Relaxed structures: P63/mmc ScTe(10-11) on Fm-3m TiN(100)

1 cell of ScTe(10-11) on 7 of TiN(100), with [1-210] along [001]; the film is strained by +4.5% and +2.7% in the plane and −2.8% along its normal. The learned potential PET-MAD placed the film on the substrate, for up to three pairs of terminations. DFT then relaxed up to 6 Å on each side of the interface, with the rest of the substrate held and the rest of the film rigid, and the same atoms of each slab alone.

The interface (42 N, 16 Sc, 16 Te and 42 Ti atoms), relaxed in r2SCAN+rVV10:
116
Lattice="2.9929 2.9929 0 -11.9716 8.9787 0 0 0 38.4" pbc="T T F"
N 0.001 0 6.661
N -2.991 2.993 6.661
N 0.001 2.993 6.661
N -5.984 5.985 6.661
N -2.991 5.985 6.661
N -8.977 8.978 6.661
N -5.984 8.978 6.661
Ti -1.496 1.494 6.844
Ti -4.489 4.487 6.844
Ti -1.496 4.487 6.844
Ti -7.482 7.48 6.844
Ti -4.489 7.48 6.844
Ti -10.475 10.473 6.844
Ti -7.482 10.473 6.844
N -1.497 1.495 8.825
N 1.496 1.495 8.825
Ti -2.995 2.991 8.845
Ti -0.002 2.991 8.845
Ti 2.991 2.991 8.845
N -4.49 4.488 8.825
N -1.497 4.488 8.825
Ti -5.988 5.984 8.845
Ti -2.995 5.984 8.845
N -7.482 7.481 8.825
N -4.49 7.481 8.825
Ti -8.981 8.977 8.845
Ti -5.988 8.977 8.845
N -7.482 10.473 8.825
Ti -1.499 1.496 10.925
Ti 1.494 1.496 10.925
Ti -4.492 4.489 10.925
Ti -1.499 4.489 10.925
Ti -7.485 7.482 10.925
Ti -4.492 7.482 10.925
Ti -7.485 10.475 10.925
N -2.993 2.992 10.954
N -0.001 2.992 10.954
N 2.992 2.992 10.954
N -5.986 5.984 10.954
N -2.993 5.984 10.954
N -8.979 8.977 10.954
N -5.986 8.977 10.954
N -1.5 1.497 13.033
N 1.495 1.497 13.003
N -1.5 4.491 13.031
N -7.48 7.478 13.005
N -7.484 10.475 13.023
Ti -0.006 0.005 13.066
Ti -2.991 2.988 13.082
Ti -0.009 3 13.071
N -4.492 4.49 13.059
Ti -5.989 5.988 13.086
Ti -2.996 5.988 13.097
N -4.483 7.474 13.056
Ti -8.97 8.968 13.06
Ti -5.979 8.969 13.068
N -0.006 0.004 15.149
Ti -1.498 1.497 15.146
Ti -1.511 4.503 15.147
Ti -7.483 7.482 15.097
Ti -10.471 10.469 15.096
Ti -7.494 10.486 15.14
N -2.99 2.989 15.176
N -0.004 2.996 15.174
Ti -4.476 4.476 15.219
N -5.977 5.978 15.209
N -2.994 5.986 15.218
Ti -4.48 7.472 15.209
N -8.981 8.981 15.151
N -5.985 8.976 15.153
Ti -0.016 0.013 17.137
N -7.496 7.495 17.146
Ti -8.983 8.982 17.125
Ti -6.013 9.005 17.137
N -10.475 10.474 17.146
Ti -2.941 2.941 17.195
Ti 0.01 2.981 17.158
Ti -6.022 6.021 17.226
N -1.484 4.475 17.287
Ti -2.967 5.96 17.26
N -4.44 4.44 17.42
N -4.531 7.524 17.449
N -7.5 10.492 17.428
N -1.477 1.476 17.512
Sc -4.177 4.179 19.583
Sc -4.588 7.583 19.641
Sc -7.593 10.589 19.613
Sc -1.625 1.623 19.732
Te -7.603 7.604 20.076
Te 1.386 1.611 20.152
Te -1.439 4.437 21.119
Te -5.515 5.52 21.747
Te -7.22 10.217 22.454
Sc -10.068 10.075 22.955
Sc -3.046 6.043 23.077
Sc -7.37 7.375 23.1
Te -0.965 0.977 23.356
Sc -0.733 3.749 24.107
Te -3.713 3.716 24.764
Te -4.9 7.894 25.102
Te -9.081 9.079 25.439
Sc 2.904 3.059 26.095
Sc -5.423 5.41 26.594
Te -0.002 2.981 26.71
Sc -6.551 9.544 26.939
Sc -2.837 2.825 27.539
Te -2.863 5.847 28.015
Te -6.974 6.97 28.403
Te -8.266 11.25 28.921
Sc 0.68 2.306 29.278
Sc -4.509 7.5 30.045
Sc -8.47 8.47 30.199
Te -2.07 2.063 30.339
Sc -2.062 5.045 30.549
Te -4.893 4.889 31.46
Te -6.2 9.191 31.782

The strained slab of P63/mmc ScTe(10-11) alone (16 Sc and 16 Te atoms), relaxed in r2SCAN+rVV10:
32
Lattice="2.9929 2.9929 0 -11.9716 8.9787 0 0 0 26.88" pbc="T T F"
Te -7.525 7.538 6.923
Sc -7.408 10.415 7.714
Te -10.3 10.314 7.819
Sc -5.28 8.286 8.683
Sc -1.01 1.022 8.864
Te -0.945 3.951 8.937
Te -5.563 5.576 9.85
Sc -3.486 3.499 10.049
Te -6.865 9.868 10.422
Sc -9.838 9.849 10.772
Te -0.723 0.738 11.612
Sc -3.326 6.332 11.6
Sc -7.25 7.261 11.794
Sc -0.704 3.727 12.284
Te -3.684 3.694 12.941
Te -4.871 7.872 13.279
Te -9.052 9.058 13.617
Sc -0.06 0.044 14.272
Sc -5.394 5.389 14.771
Te 0.027 2.959 14.888
Sc -6.522 9.522 15.116
Sc -2.808 2.804 15.717
Te -2.834 5.825 16.192
Te -6.945 6.948 16.581
Te -8.237 11.228 17.098
Sc 0.709 2.285 17.456
Sc -4.48 7.479 18.223
Sc -8.441 8.448 18.376
Te -2.041 2.041 18.517
Sc -2.033 5.024 18.727
Te -4.864 4.867 19.638
Te -6.171 9.17 19.959

The interface (42 N, 16 Sc, 16 Te and 42 Ti atoms), relaxed in r2SCAN+rVV10:
116
Lattice="2.9929 2.9929 0 -11.9716 8.9787 0 0 0 40.32" pbc="T T F"
N 0.001 0 7.103
N -2.991 2.993 7.103
N 0.001 2.993 7.103
N -5.984 5.985 7.103
N -2.991 5.985 7.103
N -8.977 8.978 7.103
N -5.984 8.978 7.103
Ti -1.496 1.494 7.285
Ti -4.489 4.487 7.285
Ti -1.496 4.487 7.285
Ti -7.482 7.48 7.285
Ti -4.489 7.48 7.285
Ti -10.475 10.473 7.285
Ti -7.482 10.473 7.285
N -1.497 1.495 9.266
N 1.496 1.495 9.266
Ti -2.995 2.991 9.286
Ti -0.002 2.991 9.286
Ti 2.991 2.991 9.286
N -4.49 4.488 9.266
N -1.497 4.488 9.266
Ti -5.988 5.984 9.286
Ti -2.995 5.984 9.286
N -7.482 7.481 9.266
N -4.49 7.481 9.266
Ti -8.981 8.977 9.286
Ti -5.988 8.977 9.286
N -7.482 10.473 9.266
Ti -1.499 1.496 11.367
Ti 1.494 1.496 11.367
N -2.993 2.992 11.396
N -0.001 2.992 11.396
N 2.992 2.992 11.396
Ti -4.492 4.489 11.367
Ti -1.499 4.489 11.367
N -5.986 5.984 11.396
N -2.993 5.984 11.396
Ti -7.485 7.482 11.367
Ti -4.492 7.482 11.367
N -8.979 8.977 11.396
N -5.986 8.977 11.396
Ti -7.485 10.475 11.367
N -1.497 1.495 13.461
Ti -2.996 2.994 13.512
Ti 0.001 2.99 13.513
N -4.491 4.488 13.469
N -1.498 4.489 13.466
Ti -5.986 5.983 13.517
Ti -2.995 5.986 13.515
N -7.483 7.481 13.475
N -4.49 7.481 13.467
Ti -8.978 8.975 13.523
Ti -5.988 8.979 13.522
N -10.474 10.471 13.468
N -7.481 10.471 13.471
Ti -8.974 11.964 13.514
Ti -1.504 1.501 15.567
N -2.992 2.99 15.617
N 0 2.99 15.614
Ti -4.477 4.475 15.587
Ti -1.508 4.498 15.585
N -5.984 5.981 15.628
N -2.993 5.984 15.632
Ti -7.48 7.478 15.589
Ti -4.484 7.475 15.579
N -8.977 8.975 15.634
N -5.982 8.972 15.637
Ti -10.472 10.469 15.574
Ti -7.477 10.467 15.577
N -8.978 11.968 15.621
Ti 0.004 2.987 17.597
Ti -5.975 5.973 17.607
Ti -8.977 8.974 17.619
Ti -5.985 8.976 17.631
Ti -8.975 11.966 17.599
N -1.472 1.47 17.654
Ti -2.989 2.986 17.656
N -4.488 4.485 17.721
N -1.493 4.484 17.701
Ti -3 5.991 17.679
N -4.501 7.492 17.679
N -7.48 7.477 17.786
N -10.473 10.471 17.754
N -7.482 10.473 17.75
Te -2.444 2.434 20.446
Te -3.568 6.549 20.639
Sc -6.513 6.503 21.343
Te -6.511 9.493 21.431
Sc -0.057 3.039 21.928
Sc -4.048 4.037 22.221
Sc -9.209 9.198 22.571
Te -0.28 0.271 23.111
Te -1.586 4.567 23.706
Te -5.745 5.732 23.958
Sc -5.728 8.711 24.266
Sc -1.978 1.966 25.021
Te -8.543 8.537 25.198
Sc -3.166 6.144 25.512
Sc -8.457 11.454 25.882
Te 0.535 2.443 26.539
Te -3.645 3.628 26.877
Te -4.833 7.806 27.215
Sc -7.813 7.772 27.87
Sc -1.306 4.279 28.401
Te -7.799 10.763 28.516
Sc -5.189 5.171 28.557
Sc 1.323 1.643 29.362
Te -1.673 1.65 29.72
Sc -5.044 8.018 30.076
Te -2.968 5.943 30.344
Te -7.589 7.571 31.202
Sc -7.516 10.492 31.25
Sc -3.244 3.228 31.474
Te -10.188 10.17 32.304
Sc -1.116 1.096 32.404
Te -0.986 3.96 33.232

The strained slab of P63/mmc ScTe(10-11) alone (16 Sc and 16 Te atoms), relaxed in r2SCAN+rVV10:
32
Lattice="2.9929 2.9929 0 -11.9716 8.9787 0 0 0 26.88" pbc="T T F"
Te -2.356 2.348 6.924
Te -3.66 6.644 7.257
Sc -6.49 6.483 8.155
Te -6.484 9.469 8.332
Sc -0.107 3.092 8.515
Sc -4.036 4.025 8.628
Sc -9.203 9.196 9.386
Te -0.298 0.29 9.81
Te -1.624 4.607 10.317
Te -5.683 5.673 10.693
Sc -5.688 8.674 11.125
Sc -1.981 1.974 11.729
Te -8.526 8.524 11.97
Sc -3.141 6.122 12.255
Sc -8.44 11.44 12.594
Te 0.552 2.429 13.252
Te -3.628 3.614 13.59
Te -4.816 7.792 13.927
Sc -7.796 7.758 14.583
Sc -1.289 4.264 15.113
Te -7.782 10.749 15.229
Sc -5.172 5.156 15.27
Sc 1.34 1.629 16.074
Te -1.656 1.635 16.433
Sc -5.027 8.003 16.789
Te -2.951 5.928 17.057
Te -7.572 7.557 17.915
Sc -7.498 10.478 17.963
Sc -3.227 3.214 18.186
Te -10.171 10.156 19.016
Sc -1.099 1.081 19.116
Te -0.969 3.946 19.945
